Relaxed point defects in SrAu2S4O16 (Fddd)

Each is one defect in a periodic cell, named by the atoms that it adds and removes. Nearby atoms may have rearranged, and its site needn't be the most stable one. Unless it was free, the lattice is the bulk crystal's, which may come from another functional.

One O vacancy (Au12O95S24Sr6), relaxed in HSE06:
137
Lattice="0 -7.8518 9.7305 0 7.8518 9.7305 -14.8355 7.8518 0" pbc="T T T"
O -1.056 1.111 1.175
O -6.427 2.809 1.182
O -6.335 1.116 3.658
O -0.94 2.749 3.714
O -11.328 8.999 3.754
O -4.075 0.527 3.92
O -10.824 2.667 3.854
O -3.214 3.305 3.903
O -8.081 3.761 4.093
O -7.606 6.052 4.118
O -14.108 7.929 4.053
O -2.69 -1.936 4.175
O -14.552 5.635 4.162
S -5.362 0.864 4.673
S -1.949 2.994 4.697
S -10.33 8.742 4.747
S -11.814 3.048 4.809
Au -4.865 3.936 4.808
Au -2.439 -0.086 4.855
S -7.811 4.827 5.012
S -14.337 6.89 5.014
O -5.128 2.11 5.528
O -5.626 -0.171 5.63
O -2.187 1.752 5.552
O -11.56 4.218 5.596
O -1.719 4.04 5.65
O -6.499 4.549 5.743
O -5.646 7.34 5.684
O -10.572 7.675 5.673
O -1.593 -3.462 5.808
O -0.788 -0.674 5.783
O -12.089 1.943 5.821
O -8.77 5.091 6.038
O -13.341 6.67 6.014
Sr -6.2 -1.965 7.267
Sr -11.131 5.93 7.341
Sr -1.233 5.801 7.367
O -3.569 5.083 8.395
O -8.909 6.744 8.533
O -3.929 -1.111 8.555
O -13.405 5.063 8.562
O -5.829 4.524 8.717
O -0.84 -3.334 8.824
O -11.596 -0.589 8.839
O -6.632 7.29 8.753
O -1.656 -0.573 8.851
O -6.739 -0.19 8.937
O -1.78 7.667 8.948
O -10.78 12.351 8.856
O -2.237 -5.744 9.017
O -5.701 -3.706 8.988
O -10.202 1.835 9.042
O -7.22 2.102 8.977
O -10.658 4.13 9.006
O -11.676 7.67 9.05
O -5.237 9.705 9.008
O -12.179 9.954 9.105
O -0.326 1.852 9.177
O -0.873 4.131 9.206
S -4.514 4.808 9.431
S -7.915 7.001 9.528
S -12.877 -0.861 9.626
S -2.965 -0.862 9.58
S -14.376 4.792 9.576
S -9.469 12.635 9.587
Au -2.495 -3.92 9.742
Au -9.933 0 9.74
Au -7.456 3.937 9.687
Au -4.975 7.865 9.684
Au -0.024 0.002 9.822
Au -12.418 11.784 9.817
S -5.448 -4.779 9.906
S -6.992 0.877 9.859
S -10.39 3.064 9.928
S -2.028 8.721 9.889
S -11.928 8.729 9.984
S -0.535 3.055 10.094
O -4.214 3.727 10.327
O -4.702 6.015 10.344
O -7.687 5.768 10.403
O -2.761 -2.093 10.46
O -9.664 -1.824 10.455
O -13.109 0.216 10.542
O -3.233 0.199 10.509
O -14.114 3.714 10.486
O -14.584 6.007 10.479
O -8.159 8.061 10.461
O -9.212 11.586 10.53
O -12.65 13.623 10.517
O -8.268 0.589 10.64
O -3.333 8.434 10.632
O -4.152 -4.507 10.663
O -9.078 3.347 10.657
O -13.208 8.428 10.76
O -14.053 11.212 10.794
O -5.998 1.145 10.854
O -11.346 2.814 10.961
O -10.934 8.999 10.974
O -1.466 2.751 11.141
Sr -3.874 2.031 12.065
Sr -13.567 1.998 12.238
Sr -8.647 9.795 12.201
O -0.15 0.758 13.219
O -6.012 2.838 13.297
O -9.052 0.595 13.691
O -8.269 3.378 13.654
O -13.098 11.091 13.724
O -4.59 -2.083 13.817
O -4.027 0.197 13.751
O -9.06 8.016 13.847
O -3.161 3.618 13.874
O -13.077 3.801 13.928
O -9.7 5.771 13.893
O -12.814 6.117 14.195
S -6.947 3.097 14.352
Au -7.353 0.032 14.549
Au -9.902 3.959 14.629
S -14.703 8.507 14.612
Au -14.761 11.663 14.627
S -4.35 -0.849 14.685
S -2.894 4.688 14.796
S -9.379 6.982 14.792
S -12.866 4.796 14.944
Au -12.498 7.948 14.943
O -7.107 1.869 15.244
O -6.634 4.159 15.26
O -0.548 -0.36 15.371
O -0.137 1.964 15.359
O -10.098 2.116 15.352
O -11.518 4.544 15.617
O -10.597 7.333 15.577
O -3.391 -1.118 15.71
O -8.346 6.632 15.727
O -3.862 4.953 15.814
O -13.812 4.853 16.019
O -8.503 5.017 18.292
O -13.874 6.725 18.366

P in place of one S atom (Au8O64PS15Sr4, charge -1), loosely relaxed in r2SCAN:
92
Lattice="9.8411 0 0 4.9205 0 9.6095 0 -15.7393 0" pbc="T T T"
Au 4.921 -15.737 0.003
Au 0.017 -7.886 0.007
Au 2.453 -3.926 0.003
S 7.872 -14.906 0.208
S 2.953 -6.989 0.241
S 9.36 -4.781 0.214
S 4.484 -12.675 0.264
O 1.738 -15.51 0.683
O 0.72 -12.064 0.717
O 7.114 -9.957 0.667
O 10.129 -9.696 0.709
O 6.66 -7.664 0.693
O 5.645 -4.168 0.674
O 2.18 -2.063 0.698
O 5.205 -1.871 0.687
O 6.568 -15.154 0.979
O 5.782 -12.449 1.009
O 1.665 -7.261 0.998
O 0.816 -4.521 0.995
O 8.849 -14.688 1.229
O 3.932 -6.692 1.243
O 8.38 -5.034 1.231
O 3.495 -12.955 1.259
Sr 1.21 -13.703 2.332
Sr 6.171 -5.915 2.367
O 3.442 -14.627 3.617
O 8.82 -12.958 3.582
O 8.346 -6.761 3.642
O 3.931 -5.037 3.606
O 5.727 -15.131 3.839
O 6.55 -12.413 3.843
O 10.628 -7.272 3.847
O 11.486 -4.541 3.833
O 5.57 -7.654 4.029
O 10.561 -15.523 4.069
O 11.564 -12.034 4.12
O 5.173 -9.956 4.087
O 2.156 -9.735 4.108
O 6.661 -4.152 4.082
O 10.118 -2.082 4.083
O 7.1 -1.856 4.09
S 4.432 -14.874 4.616
S 7.854 -12.675 4.595
S 9.344 -7.018 4.635
S 2.939 -4.799 4.607
Au 7.382 -15.735 4.799
Au 4.907 -11.803 4.825
Au 12.282 -7.879 4.811
Au 9.834 -3.937 4.8
S 11.799 -10.949 5.027
S 5.38 -8.722 4.97
S 6.896 -3.072 4.996
S 10.325 -0.858 4.986
O 7.652 -13.886 5.52
O 4.636 -13.663 5.529
O 8.118 -11.594 5.496
O 12.576 -6.015 5.511
O 9.558 -5.788 5.529
O 3.166 -3.717 5.523
O 4.209 -0.222 5.527
O 9.115 -8.086 5.56
O 3.259 -11.196 5.791
O 4.1 -8.472 5.767
O 8.187 -3.33 5.773
O 9.034 -0.603 5.766
O 6.399 -8.935 5.946
O 10.817 -10.691 6.031
O 5.905 -2.82 5.997
O 11.313 -1.117 5.988
Sr 13.532 -1.97 7.217
Sr 8.523 -9.876 7.279
O 6.424 -10.663 8.296
O 10.854 -8.982 8.367
O 11.297 -2.825 8.368
O 5.923 -1.119 8.38
O 13.911 -11.208 8.559
O 13.131 -8.461 8.621
O 9.019 -3.333 8.619
O 8.2 -0.601 8.618
O 9.575 -13.882 8.924
O 12.619 -13.702 8.908
O 8.159 -8.059 8.941
O 4.642 -5.976 8.922
O 7.658 -5.781 8.922
O 14.038 -3.667 8.947
O 13.012 -0.268 8.919
O 9.166 -11.586 8.97
P 5.415 -10.949 9.357
S 11.836 -8.739 9.379
S 10.318 -3.079 9.381
S 6.904 -0.854 9.388
Au 12.357 -11.822 9.598

P in place of one S atom (Au8O64PS15Sr4, charge +1), loosely relaxed in r2SCAN:
92
Lattice="9.8411 0 0 4.9205 0 9.6095 0 -15.7393 0" pbc="T T T"
Au 4.884 -15.679 0.109
S 7.782 -14.693 0.106
Au 2.49 -3.928 0.065
O 0.516 -9.776 0.241
S 2.955 -7.022 0.169
S 4.26 -12.572 0.267
S 9.372 -4.726 0.345
O 7.05 -9.848 0.7
O 6.707 -7.528 0.667
O 1.667 -15.553 0.813
O 2.188 -2.09 0.802
O 5.216 -1.782 0.808
O 1.655 -7.261 0.95
O 5.614 -4.079 0.88
O 6.593 -15.052 0.995
O 8.828 -14.252 0.986
O 5.558 -12.272 1.046
O 0.861 -4.557 1.069
O 3.952 -6.84 1.179
O 3.266 -12.771 1.281
O 8.391 -4.925 1.362
Sr 11.056 -13.904 2.541
Sr 6.144 -5.907 2.497
O 3.514 -14.696 3.482
O 8.447 -6.729 3.473
O 8.873 -13.043 3.592
O 3.923 -5.127 3.662
O 5.779 -15.211 3.82
O 6.615 -12.459 3.811
O 10.704 -7.27 3.797
O 11.504 -4.546 3.905
O 11.546 -12.012 4.044
O 2.233 -9.735 4.051
O 5.298 -9.957 4.167
O 6.646 -4.212 4.236
O 10.15 -2.093 4.245
O 7.118 -1.92 4.196
O 10.595 -15.539 4.288
O 5.832 -7.676 4.335
S 4.456 -14.949 4.533
S 9.374 -7.027 4.519
S 7.901 -12.727 4.596
S 2.95 -4.84 4.673
Au 4.955 -11.858 4.751
Au 2.472 -7.887 4.81
Au 9.845 -3.971 4.878
Au 7.388 -0.055 4.874
S 11.852 -10.948 4.954
S 5.436 -8.792 5.141
S 6.911 -3.121 5.129
S 10.321 -0.895 5.18
O 4.623 -13.715 5.432
O 9.07 -8.149 5.363
O 4.166 -0.276 5.446
O 7.667 -13.909 5.535
O 8.179 -11.618 5.464
O 9.54 -5.86 5.49
O 12.562 -6.06 5.579
O 3.222 -3.776 5.595
O 3.302 -11.259 5.703
O 4.096 -8.527 5.812
O 8.215 -3.382 5.885
O 9.003 -0.636 5.909
O 10.9 -10.66 5.986
O 5.943 -2.837 6.143
O 11.273 -1.156 6.212
O 6.31 -9.135 6.252
Sr 8.752 -9.803 7.112
Sr 13.541 -1.961 7.27
O 6.228 -11.019 7.655
O 10.827 -8.88 8.38
O 13.646 -11.217 8.454
O 5.912 -1.149 8.488
O 13.122 -8.436 8.607
O 11.363 -2.803 8.561
O 9.067 -3.292 8.735
O 12.256 -13.546 8.793
O 8.058 -8.085 8.828
O 8.171 -0.572 8.75
O 12.996 -0.03 8.817
O 8.959 -11.512 8.931
P 5.204 -10.877 8.852
O 7.698 -5.771 8.921
O 9.396 -13.817 9.033
O 6.186 -12.09 8.959
O 14.396 -5.948 9.014
O 14.098 -3.643 9.036
S 11.817 -8.63 9.384
S 10.343 -3.023 9.536
S 6.879 -0.88 9.504
Au 12.061 -11.722 9.583
Au 4.932 -7.808 9.571

P in place of one S atom (Au8O64PS15Sr4, atomic moments summing to 0.9 μB), loosely relaxed in r2SCAN:
92
Lattice="9.8411 0 0 4.9205 0 9.6095 0 -15.7393 0" pbc="T T T"
Au 9.848 -7.866 0.032
Au 4.912 -0.007 0.003
S 7.853 -14.894 0.214
S 4.449 -12.669 0.229
S 2.954 -6.993 0.21
S 9.365 -4.804 0.222
O 1.74 -15.517 0.693
O 0.775 -12.101 0.673
O 7.126 -9.966 0.715
O 10.142 -9.698 0.706
O 6.677 -7.671 0.712
O 5.649 -4.164 0.681
O 2.185 -2.074 0.705
O 5.206 -1.868 0.69
O 6.555 -15.143 0.984
O 5.755 -12.43 0.99
O 1.66 -7.256 0.986
O 0.821 -4.536 0.987
O 8.837 -14.642 1.217
O 3.472 -12.922 1.243
O 3.932 -6.713 1.216
O 8.386 -5.069 1.232
Sr 11.072 -13.784 2.412
Sr 6.152 -5.895 2.402
O 3.452 -14.624 3.612
O 8.826 -12.945 3.567
O 8.351 -6.764 3.626
O 3.924 -5.046 3.599
O 5.733 -15.134 3.837
O 6.554 -12.413 3.83
O 10.637 -7.271 3.832
O 11.482 -4.542 3.83
O 10.557 -15.529 4.098
O 11.565 -12.038 4.121
O 5.179 -9.958 4.094
O 2.161 -9.74 4.111
O 5.584 -7.66 4.05
O 6.66 -4.152 4.096
O 10.113 -2.084 4.1
O 7.098 -1.857 4.106
S 4.44 -14.878 4.613
S 7.858 -12.672 4.584
S 9.351 -7.013 4.619
S 2.934 -4.801 4.602
Au 4.907 -11.812 4.807
Au 12.285 -7.878 4.806
Au 9.835 -3.938 4.808
Au 7.383 0 4.807
S 11.808 -10.954 5.028
S 5.383 -8.729 4.985
S 6.896 -3.073 5.013
S 10.32 -0.869 5.011
O 7.664 -13.88 5.508
O 4.642 -13.666 5.527
O 8.118 -11.586 5.484
O 9.127 -8.088 5.54
O 12.574 -6.02 5.507
O 9.56 -5.792 5.52
O 3.168 -3.724 5.52
O 4.207 -0.223 5.523
O 3.268 -11.205 5.793
O 4.098 -8.478 5.776
O 8.189 -3.333 5.786
O 9.028 -0.608 5.787
O 10.831 -10.696 6.039
O 6.393 -8.953 5.97
O 5.907 -2.823 6.015
O 11.309 -1.127 6.012
Sr 8.591 -9.848 7.207
Sr 13.531 -1.978 7.21
O 6.449 -10.663 8.318
O 10.86 -9.012 8.403
O 11.301 -2.825 8.373
O 5.914 -1.129 8.395
O 13.919 -11.25 8.619
O 13.143 -8.497 8.647
O 9.023 -3.334 8.62
O 8.194 -0.609 8.621
O 9.548 -13.88 8.919
O 12.573 -13.679 8.907
O 9.134 -11.574 8.942
O 8.132 -8.079 8.92
O 4.651 -6.014 8.917
O 7.659 -5.788 8.9
O 14.032 -3.72 8.927
O 13.006 -0.238 8.913
P 5.432 -10.942 9.372
S 11.837 -8.751 9.411
S 10.323 -3.081 9.384
S 6.9 -0.863 9.397
Au 12.299 -11.814 9.599
Au 7.38 -3.931 9.607
